Relaxed surfaces of GeNi2O4 (Fd-3m)

Miller indices refer to the conventional cell with roughly a = 8.2 Å. A slab's termination, or an adsorbate's site, needn't be the most stable one. Unless it was free, the lattice is the bulk crystal's, which may come from another functional.

A (111) slab (12 Ge, 24 Ni and 48 O atoms), relaxed in r2SCAN+U with the first 34 atoms held:
84
Lattice="5.8261 0 0 0 10.091 0 0 0 28.2509" pbc="T T F"
Ni 2.913 1.682 11.747
Ni 1.457 4.205 11.747
Ni 4.37 4.205 11.747
Ni 0 6.727 11.747
Ni 1.457 9.25 11.747
Ni 4.37 9.25 11.747
O 1.453 0.843 12.938
O 4.373 0.843 12.938
O 0 3.36 12.938
O 2.913 3.364 12.941
O 1.46 5.888 12.938
O 4.366 5.888 12.938
O 0 8.409 12.941
O 2.913 8.405 12.938
Ge 0 1.682 13.531
Ge 2.913 6.727 13.531
Ni 2.913 0 14.125
Ni 0 5.046 14.125
Ge 2.913 3.364 14.72
Ge 0 8.409 14.72
O 0 1.682 15.31
O 2.913 1.686 15.313
O 1.46 4.203 15.313
O 4.366 4.203 15.313
O 0 6.731 15.313
O 2.913 6.727 15.31
O 1.453 9.248 15.313
O 4.373 9.248 15.313
Ni 1.457 0.841 16.504
Ni 4.37 0.841 16.504
Ni 0 3.364 16.504
Ni 1.457 5.886 16.504
Ni 4.37 5.886 16.504
Ni 2.913 8.409 16.504
Ni 2.752 5.149 7.433
Ni 4.329 7.556 7.431
Ni 1.023 0.973 7.47
O 2.746 1.585 8.079
O 1.332 4.172 8.093
O 4.274 4.277 8.069
O 0.007 6.661 8.051
O 1.602 9.338 8.071
O 4.487 9.287 8.073
O 2.85 6.804 8.293
O 5.521 1.795 8.358
Ge 5.74 5.011 8.73
Ge 3.071 10.086 8.772
Ni 2.875 3.223 9.236
Ni 0.181 8.47 9.229
Ge 5.782 1.706 10.056
Ge 2.925 6.727 10.078
O 2.9 5.022 10.538
O 5.806 5.038 10.516
O 4.409 7.584 10.527
O 2.968 10.08 10.548
O 1.454 2.525 10.576
O 4.308 2.549 10.603
O 1.453 7.582 10.565
O 0.021 10.077 10.563
O 5.823 0.014 17.626
O 1.43 2.499 17.713
O 4.39 2.515 17.723
O 0.026 5.029 17.713
O 2.914 5.068 17.67
O 4.338 7.544 17.664
O 1.466 7.559 17.697
O 2.93 0.002 17.756
Ge 2.903 3.386 18.156
Ge 5.804 8.401 18.204
Ni 5.817 1.52 18.926
Ni 3.019 6.694 19.069
Ge 5.819 5.2 19.499
Ge 2.93 10.05 19.544
O 2.861 3.489 19.94
O 5.643 8.583 19.904
O 1.487 0.834 20.176
O 4.297 0.927 20.186
O 0.048 3.464 20.21
O 4.389 5.813 20.166
O 1.431 5.952 20.176
O 2.813 8.447 20.21
Ni 1.547 2.538 20.838
Ni 4.28 2.685 20.804
Ni 1.147 7.729 20.795
